Relaxed structures: LaNiSnSi

Shear strain was applied to LaNiSnSi between [100] and [010]. The strain is the decrease of the right angle between them, in hundredths of a radian. Indices refer to the conventional cell of the ordered crystal (Cmcm). Only the atoms relaxed in the strained cells.

LaNiSnSi (Cmcm), relaxed in PBEsol (VASP):
{"group": "Cmcm", "cell": {"a": 4.248, "b": 17.583, "c": 4.32}, "sites": [["La", "4c", 0, 0.1212, 0.75], ["Ni", "4c", 0, 0.3063, 0.75], ["Si", "4c", 0, 0.2506, 0.25], ["Sn", "4c", 0, 0.4503, 0.75]]}

LaNiSnSi (Cmcm), +1.8% shear strain between [100] and [010], relaxed in r2SCAN (VASP):
{"group": "P2_1/m", "cell": {"a": 4.305, "b": 4.347, "c": 9.104, "beta": 102.64}, "sites": [["La", "2e", 0.127, 0.75, 0.2431], ["Ni", "2e", 0.3041, 0.75, 0.6113], ["Si", "2e", 0.249, 0.25, 0.5012], ["Sn", "2e", 0.4372, 0.75, 0.901]]}

LaNiSnSi (Cmcm), +1.8% shear strain between [100] and [010], relaxed in PBEsol (VASP):
{"group": "P2_1/m", "cell": {"a": 4.248, "b": 4.32, "c": 9.008, "beta": 102.61}, "sites": [["La", "2e", 0.1296, 0.75, 0.2426], ["Ni", "2e", 0.3061, 0.75, 0.6127], ["Si", "2e", 0.2471, 0.25, 0.5011], ["Sn", "2e", 0.4314, 0.75, 0.9008]]}

LaNiSnSi (Cmcm), +3.6% shear strain between [100] and [010], relaxed in r2SCAN (VASP):
{"group": "P2_1/m", "cell": {"a": 4.306, "b": 4.347, "c": 9.067, "beta": 101.66}, "sites": [["La", "2e", 0.1334, 0.75, 0.2433], ["Ni", "2e", 0.3029, 0.75, 0.6115], ["Si", "2e", 0.2471, 0.25, 0.5011], ["Sn", "2e", 0.4237, 0.75, 0.9014]]}

LaNiSnSi (Cmcm), +3.6% shear strain between [100] and [010], relaxed in PBEsol (VASP):
{"group": "P2_1/m", "cell": {"a": 4.249, "b": 4.32, "c": 8.971, "beta": 101.63}, "sites": [["La", "2e", 0.1359, 0.75, 0.2431], ["Ni", "2e", 0.3046, 0.75, 0.613], ["Si", "2e", 0.2455, 0.25, 0.501], ["Sn", "2e", 0.4169, 0.75, 0.9014]]}

LaNiSnSi (Cmcm), +5.4% shear strain between [100] and [010], relaxed in r2SCAN (VASP):
{"group": "P2_1/m", "cell": {"a": 4.307, "b": 4.347, "c": 9.031, "beta": 100.68}, "sites": [["La", "2e", 0.1373, 0.75, 0.2437], ["Ni", "2e", 0.3001, 0.75, 0.6118], ["Si", "2e", 0.2474, 0.25, 0.501], ["Sn", "2e", 0.4143, 0.75, 0.902]]}

LaNiSnSi (Cmcm), +5.4% shear strain between [100] and [010], relaxed in PBEsol (VASP):
{"group": "P2_1/m", "cell": {"a": 4.249, "b": 4.32, "c": 8.936, "beta": 100.64}, "sites": [["La", "2e", 0.1411, 0.75, 0.2436], ["Ni", "2e", 0.3022, 0.75, 0.6133], ["Si", "2e", 0.2451, 0.25, 0.5009], ["Sn", "2e", 0.4055, 0.75, 0.9021]]}
